Relaxed structures from a DFT study of the aqueous equilibrium [Ga(H2O)6]³⁺ + C2H3N3 ⇌ [Ga(C2H3N3)(H2O)5]³⁺ + H2O; ligand, in any protonation state: 1,2,3-triazole

They can include metastable forms and fragments. Learned potentials proposed many of the starting structures.

A dissolved species (2 C, 1 Ga, 13 H, 3 N and 5 O atoms, charge +3, singlet), relaxed in B3LYP-D4 in a continuum of water:
24
pbc="F F F"
Ga -0.724 -0.28 0.094
C 2.902 1.607 -0.794
C 1.591 1.335 -1.126
N 1.108 0.527 -0.145
N 2.027 0.287 0.761
N 3.097 0.937 0.366
H 3.678 2.2 -1.271
H 0.988 1.657 -1.97
O -1.502 1.506 0.591
O -2.556 -1.075 0.378
O -0.066 -2.103 -0.464
O -1.216 0.109 -1.806
O -0.287 -0.63 2.023
H 3.95 0.895 0.931
H -2.288 1.802 0.097
H -1.696 1.642 1.536
H -2.602 -2.04 0.5
H -3.106 -0.675 1.076
H 0.117 -2.735 0.254
H -0.603 -2.576 -1.125
H -2.151 -0.028 -2.042
H -0.685 -0.315 -2.504
H -0.642 -1.45 2.41
H 0.668 -0.599 2.23

A dissolved species (2 C, 1 Ga, 13 H, 3 N and 5 O atoms, charge +3, singlet), relaxed in B3LYP-D4 in a continuum of water:
24
pbc="F F F"
Ga 0.465 -0.483 -0.394
C -2.482 1.76 1.536
C -2.132 0.783 0.628
N -0.774 0.712 0.649
N -0.27 1.571 1.503
N -1.299 2.194 2.03
H -3.439 2.164 1.855
H -2.741 0.151 -0.012
O -0.812 -0.567 -1.937
O 1.753 -0.471 1.149
O 1.699 -1.708 -1.411
O -0.424 -2.124 0.35
O 1.382 1.096 -1.249
H -1.142 2.919 2.736
H -0.529 -1.108 -2.696
H -1.149 0.272 -2.299
H 1.699 0.297 1.749
H 2.694 -0.602 0.936
H 1.936 -2.551 -0.984
H 2.524 -1.32 -1.752
H 0.066 -2.606 1.039
H -0.737 -2.787 -0.291
H 2.27 1.318 -0.916
H 1.44 1.088 -2.222

A dissolved species (2 C, 1 Ga, 13 H, 3 N and 5 O atoms, charge +3, singlet), relaxed in B3LYP-D4 in a continuum of water:
24
pbc="F F F"
Ga -0.142 0.194 0.74
C 0.127 -1.209 -3.183
C -0.448 -1.273 -1.932
N 0.178 -0.331 -1.177
N 1.09 0.304 -1.874
N 1.052 -0.228 -3.074
H -0.042 -1.761 -4.104
H -1.239 -1.906 -1.54
O 0.291 2.101 0.264
O -0.481 0.764 2.639
O -2.086 0.543 0.36
O -0.656 -1.67 1.263
O 1.775 -0.193 1.23
H 1.687 0.119 -3.799
H 0.637 2.664 0.98
H 0.866 2.238 -0.512
H -1.161 1.447 2.78
H 0.296 1.022 3.168
H -2.736 0.085 0.921
H -2.359 1.477 0.316
H -0.072 -2.403 0.994
H -0.862 -1.806 2.205
H 2.368 0.574 1.32
H 1.919 -0.754 2.014

A dissolved species with 12 outer waters (2 C, 1 Ga, 37 H, 3 N and 17 O atoms, charge +3, singlet), relaxed in B3LYP-D4 in a continuum of water:
60
pbc="F F F"
Ga 0.382 -0.01 -0.438
C 3.842 1.431 -2.36
C 2.467 1.305 -2.317
N 2.184 0.591 -1.198
N 3.288 0.277 -0.559
N 4.281 0.782 -1.258
H 4.514 1.915 -3.064
H 1.695 1.664 -2.99
O -0.012 1.868 0.128
O -1.311 -0.623 0.405
O 0.806 -1.892 -1.04
O -0.501 0.335 -2.221
O 1.309 -0.314 1.318
H 5.28 0.648 -0.928
H -0.737 2.283 -0.4
H -0.268 1.952 1.104
H -1.664 -1.504 0.104
H -2.093 0.012 0.392
H 0.655 -2.609 -0.356
H 0.253 -2.157 -1.815
H -1.19 1.051 -2.166
H -0.928 -0.481 -2.588
H 0.951 -1.015 1.935
H 2.272 -0.437 1.234
O -5.653 -0.542 -0.061
H -5.783 -0.748 -1
H -5.6 -1.41 0.371
O 6.81 0.406 -0.373
H 7.416 1.109 -0.654
H 7.186 -0.428 -0.75
O -1.238 -2.168 -2.821
H -1.778 -2.589 -2.113
H -1.407 -2.651 -3.643
O 7.799 -1.922 -1.447
H 7.111 -2.601 -1.533
H 8.485 -2.338 -0.901
O -3.371 2.341 2.707
H -3.644 3.292 2.639
H -3.849 1.981 3.47
O -4.082 4.961 2.487
H -3.319 5.552 2.583
H -4.451 5.179 1.616
O 0.195 -3.776 0.73
H 0.252 -3.341 1.613
H 0.712 -4.594 0.787
O -0.646 2.081 2.65
H -0.407 1.257 3.101
H -1.63 2.152 2.737
O -2.183 -3.035 -0.409
H -1.456 -3.547 0.012
H -3.014 -3.388 -0.056
O -3.403 0.966 0.358
H -4.228 0.439 0.223
H -3.496 1.449 1.216
O -2.109 2.327 -1.529
H -2.771 1.925 -0.907
H -2.539 3.063 -1.989
O 0.311 -2.165 2.944
H -0.557 -1.921 3.305
H 0.859 -2.387 3.715
